Relaxed structures: In0.625Ga0.375P/AlAs on AlAs(001)

Each layer is strained to the substrate's lattice, and an alloy is one quasirandom cell.

Bulk In0.625Ga0.375P, strained in its (001) plane (In0.625Ga0.375P), relaxed in r2SCAN+rVV10:
{"group": "Pm", "cell": {"a": 8.012, "b": 8.012, "c": 11.542, "beta": 90.0}, "sites": [["Ga", "1a", 0.5034, 0, 0.5675], ["Ga", "1a", 0.5054, 0, 0.0572], ["Ga", "1a", 0.9952, 0, 0.5664], ["Ga", "1b", 0.5046, 0.5, 0.5688], ["Ga", "2c", 0.745, 0.2456, 0.8083], ["In", "1a", 0.9966, 0, 0.0571], ["In", "1b", 0.5041, 0.5, 0.0579], ["In", "1b", 0.9949, 0.5, 0.5673], ["In", "1b", 0.9956, 0.5, 0.0574], ["In", "2c", 0.2542, 0.2453, 0.8081], ["In", "2c", 0.2554, 0.2451, 0.3168], ["In", "2c", 0.7456, 0.245, 0.3177], ["P", "1a", 0.2491, 0, 0.6729], ["P", "1a", 0.2645, 0, 0.1768], ["P", "1a", 0.737, 0, 0.1816], ["P", "1a", 0.7491, 0, 0.6875], ["P", "1b", 0.2497, 0.5, 0.1875], ["P", "1b", 0.263, 0.5, 0.6824], ["P", "1b", 0.7363, 0.5, 0.6971], ["P", "1b", 0.7502, 0.5, 0.1923], ["P", "2c", 0.502, 0.2502, 0.4554], ["P", "2c", 0.512, 0.2367, 0.9349], ["P", "2c", 0.9874, 0.2501, 0.9247], ["P", "2c", 0.9991, 0.2362, 0.4454]]}

A superlattice of the two layers (24 Al, 24 As, 7 Ga, 17 In and 24 P atoms), relaxed in r2SCAN:
96
Lattice="8.0115 0 0 0 8.0115 0 0 0 34.3128" pbc="T T T"
In 0.007 0 0.705
In 3.998 0 0.702
In 0.008 4.006 0.697
Ga 4 4.006 0.667
P 2.122 4.006 2.101
P 5.891 4.006 2.066
P 2.004 0 2.237
P 6.007 0 2.204
In 2.048 2.045 3.7
In 5.968 2.046 3.654
In 2.048 5.967 3.7
In 5.968 5.965 3.654
P 7.988 2.116 5.147
P 7.988 5.895 5.147
P 4.035 2.003 5.267
P 4.035 6.008 5.267
In 7.965 0 6.545
Ga 7.966 4.006 6.54
Ga 4.049 0 6.566
Ga 4.038 4.006 6.554
P 1.995 4.006 7.757
P 2.108 0 7.867
P 6 4.006 7.933
P 5.899 0 8.044
In 2.038 2.042 9.314
Ga 5.968 2.04 9.314
In 2.038 5.969 9.314
Ga 5.968 5.971 9.314
P 7.908 2.005 10.648
P 7.908 6.006 10.648
P 4.106 2.116 10.775
P 4.106 5.895 10.775
In 4.046 0 12.172
In 7.967 0 12.163
Ga 4.059 4.006 12.193
In 7.979 4.006 12.171
P 2.106 4.006 13.544
P 1.999 0 13.635
P 5.921 4.006 13.637
P 6.009 0 13.727
In 2.023 2.028 15.127
In 2.023 5.984 15.127
In 5.994 2.027 15.19
In 5.994 5.984 15.19
P 0.02 2.022 16.682
P 3.989 2.008 16.72
P 0.02 5.99 16.682
P 3.989 6.004 16.72
Al 0.011 0 17.958
Al 3.998 0 17.988
Al 0.011 4.006 17.984
Al 3.998 4.006 18.004
As 1.995 0 19.389
As 6.019 0 19.371
As 1.999 4.006 19.406
As 6.016 4.006 19.387
Al 2 2 20.797
Al 6.014 2.001 20.785
Al 2 6.011 20.797
Al 6.014 6.011 20.785
As 4.01 2.001 22.194
As 8.01 2.001 22.201
As 4.01 6.011 22.194
As 8.01 6.01 22.201
Al -0.001 0 23.604
Al 4.008 0 23.601
Al 0 4.006 23.603
Al 4.008 4.006 23.6
As 2.004 0 25.005
As 6.009 0 25.008
As 2.003 4.006 25.008
As 6.01 4.006 25.01
Al 2.001 2.001 26.412
Al 6.012 2.001 26.413
Al 2.001 6.011 26.412
Al 6.012 6.011 26.413
As 0.001 1.994 27.825
As 4.007 2.001 27.812
As 0.001 6.017 27.825
As 4.007 6.011 27.812
Al 4.008 0 29.219
Al 0 4.006 29.217
Al 4.007 4.006 29.21
Al 0 0 29.251
As 2.023 0 30.646
As 5.99 0 30.65
As 2.007 4.006 30.613
As 6.006 4.006 30.617
Al 2.023 2.018 32.036
Al 5.989 2.018 32.043
Al 2.023 5.993 32.036
Al 5.989 5.994 32.043
As 0.005 2 33.382
As 0.005 6.011 33.382
As 4.002 2.089 33.467
As 4.002 5.922 33.467
